Relaxed structures: R-3 ZnSnF6(01-12) on Pbam Ca2SnO4(010)

2 cells of ZnSnF6(01-12) on 3 of Ca2SnO4(010), with [01-1-1] along [100]; the film is strained by +4.8% and −2.0% in the plane and −0.1% along its normal. The learned potential PET-MAD placed the film on the substrate, for up to three pairs of terminations. DFT then relaxed up to 6 Å on each side of the interface, with the rest of the substrate held and the rest of the film rigid, and the same atoms of each slab alone.

The interface (24 Ca, 60 F, 48 O, 22 Sn and 10 Zn atoms), relaxed in r2SCAN+rVV10:
164
Lattice="0 5.7479 0 -9.8038 0 0 0 0 50.4" pbc="T T F"
O -6.536 1.084 6.574
O -3.268 1.084 6.574
O 0 1.084 6.574
Sn -8.171 5.712 7.185
Sn -4.903 5.712 7.185
Sn -1.635 5.712 7.185
O -6.536 4.421 7.553
O -3.268 4.421 7.553
O 0 4.421 7.553
Ca -6.536 2.467 8.755
Ca -3.268 2.467 8.755
Ca 0 2.467 8.755
O -8.171 0.795 9.01
O -4.904 0.795 9.01
O -1.635 0.795 9.01
O -8.172 3.655 10.022
O -4.904 3.655 10.022
O -1.636 3.655 10.022
Ca -6.537 5.342 10.207
Ca -3.269 5.342 10.207
Ca -0.001 5.342 10.207
O -6.536 1.569 11.454
O -3.268 1.569 11.454
O 0 1.569 11.454
Sn -8.17 2.874 11.895
Sn -4.902 2.874 11.895
Sn -1.634 2.874 11.895
O -6.536 4.179 12.371
O -3.268 4.179 12.371
O 0 4.179 12.371
Ca -6.536 0.403 13.654
Ca -3.268 0.403 13.654
Ca 0 0.403 13.654
O -8.17 2.088 13.766
O -4.902 2.088 13.766
O -1.634 2.088 13.766
O -8.17 4.962 14.865
O -4.902 4.962 14.865
O -1.634 4.962 14.865
Ca -6.536 3.277 14.977
Ca -3.268 3.277 14.977
Ca 0 3.277 14.977
O -6.536 1.305 16.26
O -3.268 1.305 16.26
O 0 1.305 16.26
Sn -8.17 0 16.736
Sn -4.902 0 16.736
Sn -1.634 0 16.736
O -6.536 4.443 17.211
O -3.268 4.443 17.211
O 0 4.443 17.211
Ca -6.536 2.471 18.494
Ca -3.268 2.471 18.494
Ca 0 2.471 18.494
O -8.17 0.786 18.606
O -4.902 0.786 18.606
O -1.634 0.786 18.606
O -8.158 3.674 19.7
O -4.887 3.663 19.711
O -1.662 3.661 19.666
Ca -3.275 5.35 19.818
Ca -0.004 5.341 19.781
Ca -6.526 5.355 19.833
O -9.798 1.578 21.026
O -6.53 1.58 21.104
O -3.292 1.575 21.087
Sn -1.641 2.845 21.508
Sn -8.168 2.89 21.558
Sn -4.905 2.866 21.577
O -6.486 4.174 22.047
O -0.067 4.167 21.978
O -3.254 4.204 22.111
Ca -9.777 0.372 23.243
Ca -6.577 0.422 23.42
Ca -3.274 0.443 23.415
O -8.214 2.083 23.39
O -1.649 2.075 23.362
O -4.862 2.118 23.48
O -8.219 4.916 24.247
Ca -9.802 3.384 24.467
Ca -3.242 3.443 24.496
Ca -6.616 3.436 24.55
O -4.921 5.008 24.805
O -1.554 5.096 24.817
F -6.743 1.392 25.586
F -1.761 2.32 25.898
F -9.044 2.81 26.494
Zn -1.008 5.527 26.561
F -4.033 3.278 26.73
Zn -5.044 5.193 26.7
F -8.849 0.183 26.873
F -3.424 0.652 26.947
F -6.604 3.402 27.145
Sn -7.654 1.703 27.336
Sn -2.584 2.336 27.718
F -6.154 0.535 27.9
F -1.742 4.096 27.882
F -1.124 1.087 28.098
F -8.302 1.878 29.149
F -4.478 4.628 29.121
F -9.297 4.66 29.218
F -3.606 1.953 29.302
F -1.23 2.817 30.394
F -6.077 2.801 30.461
F -6.714 5.607 30.519
F -1.838 5.601 30.525
Zn -7.62 1.62 31.042
Sn -5.152 4.487 30.97
Sn -0.247 4.491 30.973
Zn -2.719 1.605 31.085
F -9.175 0.441 31.523
F -4.273 0.441 31.523
F -8.497 3.385 31.527
F -3.595 3.385 31.527
F -6.889 1.35 32.847
F -1.987 1.35 32.847
F -5.872 4.258 32.832
F -0.97 4.258 32.832
F -9.167 2.217 34.152
F -4.266 2.217 34.152
F -8.483 5.165 34.154
F -3.581 5.165 34.154
Sn -7.606 1.125 34.68
Sn -2.704 1.125 34.68
Zn -5.153 3.998 34.679
Zn -0.251 3.998 34.679
F -6.046 0.025 35.207
F -1.144 0.025 35.207
F -6.724 2.829 35.203
F -1.822 2.829 35.203
F -8.323 0.898 36.511
F -3.421 0.898 36.511
F -9.339 3.738 36.526
F -4.438 3.738 36.526
F -6.032 1.805 37.834
F -1.131 1.805 37.834
F -6.716 4.605 37.832
F -1.815 4.605 37.832
Zn -7.604 0.638 38.359
Zn -2.702 0.638 38.359
Sn -5.155 3.513 38.359
Sn -0.253 3.513 38.359
F -8.506 2.405 38.888
F -3.604 2.405 38.888
F -9.164 5.205 38.889
F -4.262 5.205 38.889
F -5.942 3.316 40.155
F -1.04 3.316 40.155
F -6.92 0.415 40.278
F -2.018 0.415 40.278
F -9.034 1.5 41.573
F -4.132 1.5 41.573
F -8.493 4.302 41.59
F -3.591 4.302 41.59
Zn -5.152 3.152 41.963
Zn -0.25 3.152 41.963
Sn -7.566 0.26 42.157
Sn -2.664 0.26 42.157
F -6.531 1.921 42.639
F -1.629 1.921 42.639
F -6.016 4.817 42.589
F -1.114 4.817 42.589
F -8.323 0.124 43.894
F -3.421 0.124 43.894

The strained slab of R-3 ZnSnF6(01-12) alone (60 F, 10 Sn and 10 Zn atoms), relaxed in r2SCAN+rVV10:
80
Lattice="0 5.7479 0 -9.8038 0 0 0 0 32" pbc="T T F"
F -6.943 2.12 6.785
F -2.041 2.12 6.786
F -8.716 0.331 8.059
F -3.815 0.332 8.06
F -9.235 3.172 8.112
F -4.335 3.171 8.113
Sn -7.68 1.99 8.523
Sn -2.779 1.99 8.524
Zn -5.181 4.845 8.754
Zn -0.279 4.845 8.754
F -6.215 0.756 9.106
F -1.314 0.755 9.106
F -6.757 3.691 9.089
F -1.856 3.692 9.089
F -8.331 1.825 10.399
F -3.432 1.825 10.399
F -9.307 4.672 10.555
F -4.406 4.672 10.555
F -6.081 2.795 11.805
F -1.179 2.795 11.806
F -6.734 5.582 11.813
F -1.832 5.582 11.813
Zn -7.648 1.609 12.294
Zn -2.746 1.609 12.294
Sn -5.186 4.479 12.353
Sn -0.284 4.479 12.353
F -9.208 0.434 12.855
F -4.306 0.434 12.855
F -8.53 3.378 12.859
F -3.628 3.378 12.859
F -6.921 1.343 14.178
F -2.019 1.343 14.178
F -5.905 4.251 14.164
F -1.003 4.251 14.164
F -9.2 2.21 15.484
F -4.298 2.21 15.484
F -8.516 5.158 15.486
F -3.614 5.158 15.486
Sn -7.638 1.118 16.011
Sn -2.736 1.118 16.011
Zn -5.185 3.991 16.011
Zn -0.284 3.991 16.011
F -6.079 0.019 16.539
F -1.177 0.019 16.539
F -6.757 2.823 16.535
F -1.855 2.823 16.535
F -8.356 0.891 17.843
F -3.454 0.891 17.843
F -9.372 3.731 17.858
F -4.47 3.731 17.858
F -6.065 1.799 19.166
F -1.163 1.799 19.166
F -6.749 4.599 19.164
F -1.847 4.599 19.164
Zn -7.636 0.631 19.691
Zn -2.735 0.631 19.691
Sn -5.187 3.506 19.691
Sn -0.285 3.506 19.691
F -8.539 2.399 20.22
F -3.637 2.399 20.22
F -9.197 5.198 20.221
F -4.295 5.198 20.221
F -5.974 3.309 21.487
F -1.072 3.309 21.487
F -6.952 0.408 21.609
F -2.05 0.408 21.609
F -9.066 1.493 22.905
F -4.164 1.493 22.905
F -8.526 4.295 22.922
F -3.624 4.295 22.922
Zn -5.184 3.145 23.294
Zn -0.283 3.145 23.294
Sn -7.598 0.253 23.489
Sn -2.697 0.253 23.489
F -6.049 4.811 23.921
F -1.147 4.811 23.921
F -6.564 1.914 23.971
F -1.662 1.914 23.971
F -8.355 0.118 25.226
F -3.454 0.118 25.226

The interface (24 Ca, 60 F, 48 O, 22 Sn and 10 Zn atoms), relaxed in r2SCAN+rVV10:
164
Lattice="0 5.7479 0 -9.8038 0 0 0 0 50.4" pbc="T T F"
O -8.172 3.879 6.673
O -4.905 3.879 6.673
O -1.637 3.879 6.673
Ca -6.538 5.237 6.91
Ca -3.27 5.237 6.91
Ca -0.002 5.237 6.91
O -6.536 1.515 7.979
O -3.268 1.515 7.979
O 0 1.515 7.979
Sn -8.17 2.851 8.409
Sn -4.902 2.851 8.409
Sn -1.634 2.851 8.409
O -6.537 4.139 8.989
O -3.268 4.139 8.989
O -0.001 4.139 8.989
Ca -9.803 0.41 10.23
Ca -6.535 0.41 10.23
Ca -3.267 0.41 10.23
O -8.17 2.075 10.291
O -4.902 2.075 10.291
O -1.634 2.075 10.291
O -8.171 4.96 11.407
O -4.903 4.96 11.407
O -1.635 4.96 11.407
Ca -6.536 3.277 11.504
Ca -3.268 3.277 11.504
Ca 0 3.277 11.504
O -6.536 1.305 12.787
O -3.268 1.305 12.787
O 0 1.305 12.787
Sn -8.17 0 13.262
Sn -4.902 0 13.262
Sn -1.634 0 13.262
O -6.536 4.443 13.738
O -3.268 4.443 13.738
O 0 4.443 13.738
Ca -6.536 2.471 15.021
Ca -3.268 2.471 15.021
Ca 0 2.471 15.021
O -8.17 0.786 15.133
O -4.902 0.786 15.133
O -1.634 0.786 15.133
O -8.17 3.66 16.232
O -4.902 3.66 16.232
O -1.634 3.66 16.232
Ca -6.536 5.345 16.344
Ca -3.268 5.345 16.344
Ca 0 5.345 16.344
O -6.536 1.569 17.627
O -3.268 1.569 17.627
O 0 1.569 17.627
Sn -8.17 2.874 18.103
Sn -4.902 2.874 18.103
Sn -1.634 2.874 18.103
O -6.536 4.179 18.578
O -3.268 4.179 18.578
O 0 4.179 18.578
Ca -6.526 0.423 19.882
Ca -3.265 0.392 19.853
Ca -0.02 0.418 19.89
O -8.176 2.1 19.974
O -4.888 2.092 19.964
O -1.648 2.094 19.966
Ca -6.528 3.312 21.109
Ca -0.016 3.303 21.135
O -8.179 5.007 21.075
O -4.871 4.971 21.054
O -1.668 4.966 21.095
Ca -3.27 3.28 21.16
O -6.441 1.296 22.393
O -0.114 1.303 22.435
O -3.267 1.252 22.556
Sn -8.175 0.012 22.954
Sn -4.913 5.691 22.967
Sn -1.632 5.692 23.014
O -6.508 4.409 23.275
O -0.016 4.426 23.314
O -3.298 4.374 23.392
Ca -3.27 2.331 24.547
Ca -6.519 2.454 24.452
Ca -0.002 2.518 24.52
O -8.165 1.061 24.608
O -4.995 0.866 24.877
O -1.568 0.881 24.944
F -8.024 3.838 25.35
F -1.9 3.666 25.786
F -4.412 2.934 26.475
Zn -0.979 0.605 26.762
Zn -5.405 0.665 26.76
F -9.61 2.524 26.881
F -9.034 5.471 26.997
F -3.658 5.465 26.995
F -6.878 2.193 27.103
Sn -8.105 3.768 27.308
Sn -2.907 3.72 27.525
F -6.457 4.86 27.476
F -2.269 1.882 27.788
F -1.416 4.816 28.121
F -5.074 1.058 28.959
F -0.05 1.077 29.098
F -8.7 3.753 29.139
F -3.963 3.798 29.155
F -7.176 0.089 30.389
F -2.33 0.134 30.44
F -6.52 2.904 30.376
F -1.645 2.927 30.374
Sn -5.618 1.21 30.87
Sn -0.728 1.217 30.893
Zn -8.079 4.083 30.984
Zn -3.179 4.092 30.977
F -8.968 2.315 31.439
F -4.066 2.315 31.439
F -9.646 5.259 31.435
F -4.745 5.259 31.435
F -6.343 1.443 32.743
F -1.441 1.443 32.743
F -7.36 4.351 32.758
F -2.458 4.351 32.758
F -8.955 0.535 34.066
F -4.053 0.535 34.066
F -9.639 3.483 34.064
F -4.737 3.483 34.064
Zn -5.624 1.703 34.59
Zn -0.722 1.703 34.59
Sn -8.077 4.576 34.591
Sn -3.175 4.576 34.591
F -7.195 2.871 35.115
F -2.293 2.871 35.115
F -6.518 5.675 35.118
F -1.616 5.675 35.118
F -4.909 1.962 36.438
F -0.007 1.962 36.438
F -8.794 4.802 36.423
F -3.892 4.802 36.423
F -7.188 1.095 37.744
F -2.286 1.095 37.744
F -6.504 3.895 37.746
F -1.602 3.895 37.746
Sn -5.626 2.187 38.271
Sn -0.724 2.187 38.271
Zn -8.075 5.062 38.27
Zn -3.173 5.062 38.27
F -9.635 0.496 38.801
F -4.733 0.496 38.801
F -8.977 3.295 38.8
F -4.076 3.295 38.8
F -6.413 2.385 40.067
F -1.511 2.385 40.067
F -7.391 5.286 40.189
F -2.489 5.286 40.189
F -8.964 1.399 41.502
F -4.062 1.399 41.502
F -9.505 4.201 41.485
F -4.603 4.201 41.485
Zn -5.623 2.548 41.874
Zn -0.721 2.548 41.874
Sn -8.037 5.441 42.069
Sn -3.135 5.441 42.069
F -6.487 0.883 42.501
F -1.585 0.883 42.501
F -7.002 3.779 42.551
F -2.1 3.779 42.551
F -8.794 5.576 43.805
F -3.892 5.576 43.805

The interface (24 Ca, 60 F, 48 O, 22 Sn and 10 Zn atoms), relaxed in r2SCAN+rVV10:
164
Lattice="0 5.7479 0 -9.8038 0 0 0 0 50.4" pbc="T T F"
O -8.17 0.706 6.712
O -4.902 0.706 6.712
O -1.634 0.706 6.712
Ca -6.535 2.175 6.714
Ca -3.267 2.175 6.714
Ca 0.001 2.175 6.714
O -8.17 3.589 7.691
O -4.902 3.589 7.691
O -1.634 3.589 7.691
Ca -6.535 5.294 7.84
Ca -3.267 5.294 7.84
Ca 0 5.294 7.84
O -6.537 1.556 9.16
O -3.269 1.556 9.16
O -0.001 1.556 9.16
Sn -8.17 2.86 9.596
Sn -4.902 2.86 9.596
Sn -1.634 2.86 9.596
O -6.536 4.165 10.07
O -3.268 4.165 10.07
O 0 4.165 10.07
Ca -6.536 0.403 11.353
Ca -3.268 0.403 11.353
Ca 0 0.403 11.353
O -8.17 2.088 11.464
O -4.902 2.088 11.464
O -1.634 2.088 11.464
O -8.17 4.962 12.564
O -4.902 4.962 12.564
O -1.634 4.962 12.564
Ca -6.536 3.277 12.675
Ca -3.268 3.277 12.675
Ca 0 3.277 12.675
O -6.536 1.305 13.959
O -3.268 1.305 13.959
O 0 1.305 13.959
Sn -8.17 0 14.434
Sn -4.902 0 14.434
Sn -1.634 0 14.434
O -6.536 4.443 14.909
O -3.268 4.443 14.909
O 0 4.443 14.909
Ca -6.536 2.471 16.193
Ca -3.268 2.471 16.193
Ca 0 2.471 16.193
O -8.17 0.786 16.305
O -4.902 0.786 16.305
O -1.634 0.786 16.305
O -8.17 3.66 17.404
O -4.902 3.66 17.404
O -1.634 3.66 17.404
Ca -6.536 5.345 17.516
Ca -3.268 5.345 17.516
Ca 0 5.345 17.516
O -6.536 1.569 18.799
O -3.268 1.569 18.799
O 0 1.569 18.799
Sn -8.17 2.874 19.274
Sn -4.902 2.874 19.274
Sn -1.634 2.874 19.274
O -6.535 4.182 19.746
O -3.251 4.178 19.762
O -0.016 4.182 19.754
Ca -6.549 0.428 21.012
Ca -3.251 0.409 21.03
Ca 0 0.375 21.056
O -8.184 2.08 21.116
O -4.895 2.092 21.136
O -1.629 2.077 21.136
O -4.849 4.974 22.217
Ca -3.276 3.278 22.339
O -8.224 4.873 22.27
Ca -9.798 3.211 22.365
Ca -6.524 3.338 22.387
O -1.629 4.864 22.44
O -6.621 1.316 23.336
O -9.76 1.197 23.407
O -3.233 1.312 23.441
Sn -8.129 0.097 24.045
Sn -4.942 0.231 23.975
Sn -1.636 0.167 24.154
O -6.469 4.752 24.555
O -3.41 4.98 24.987
O -9.74 4.905 25.074
F -5.283 1.82 25.469
F -1.252 1.773 25.513
F -7.906 0.945 26.204
F -7.515 3.539 26.656
Zn -3.931 4.854 26.925
F -3.281 1.059 26.971
F -2.221 3.774 26.986
Zn -9.19 4.662 26.956
Sn -6.402 1.979 27.111
Sn -1.626 1.966 27.448
F -5.65 0.197 27.508
F -4.968 3.243 27.623
F -0.737 0.233 27.727
F -9.739 2.89 27.802
F -7.174 2.038 28.919
F -8.37 5.032 28.898
F -3.405 5.046 28.974
F -2.461 2.163 29.186
F -4.976 1.161 30.304
F -0.062 1.176 30.299
F -5.657 4.12 30.324
F -0.742 4.125 30.321
Zn -6.525 2.341 30.815
Sn -8.97 5.218 30.789
Sn -4.076 5.213 30.81
Zn -1.615 2.343 30.915
F -7.419 0.57 31.344
F -2.517 0.57 31.344
F -8.097 3.514 31.34
F -3.195 3.514 31.34
F -9.696 5.446 32.648
F -4.794 5.446 32.648
F -5.81 2.605 32.663
F -0.908 2.605 32.663
F -8.089 1.738 33.969
F -3.187 1.738 33.969
F -7.405 4.538 33.971
F -2.503 4.538 33.971
Sn -6.527 2.831 34.496
Sn -1.625 2.831 34.496
Zn -8.976 5.705 34.495
Zn -4.075 5.705 34.495
F -5.646 1.126 35.019
F -0.744 1.126 35.019
F -4.968 3.93 35.023
F -0.066 3.93 35.023
F -8.261 0.217 36.343
F -3.359 0.217 36.343
F -7.245 3.057 36.328
F -2.343 3.057 36.328
F -5.638 5.098 37.648
F -0.736 5.098 37.648
F -4.954 2.15 37.65
F -0.052 2.15 37.65
Sn -8.978 0.442 38.176
Sn -4.076 0.442 38.176
Zn -6.526 3.317 38.175
Zn -1.624 3.317 38.175
F -7.428 1.55 38.705
F -2.526 1.55 38.705
F -8.086 4.498 38.706
F -3.184 4.498 38.706
F -9.765 0.64 39.972
F -4.863 0.64 39.972
F -5.841 3.541 40.094
F -0.939 3.541 40.094
F -7.955 2.455 41.389
F -3.053 2.455 41.389
F -7.415 5.401 41.407
F -2.513 5.401 41.407
Zn -8.976 0.803 41.779
Zn -4.074 0.803 41.779
Sn -6.487 3.696 41.974
Sn -1.586 3.696 41.974
F -4.938 4.886 42.406
F -0.036 4.886 42.406
F -5.453 2.034 42.456
F -0.551 2.034 42.456
F -7.245 3.831 43.71
F -2.343 3.831 43.71
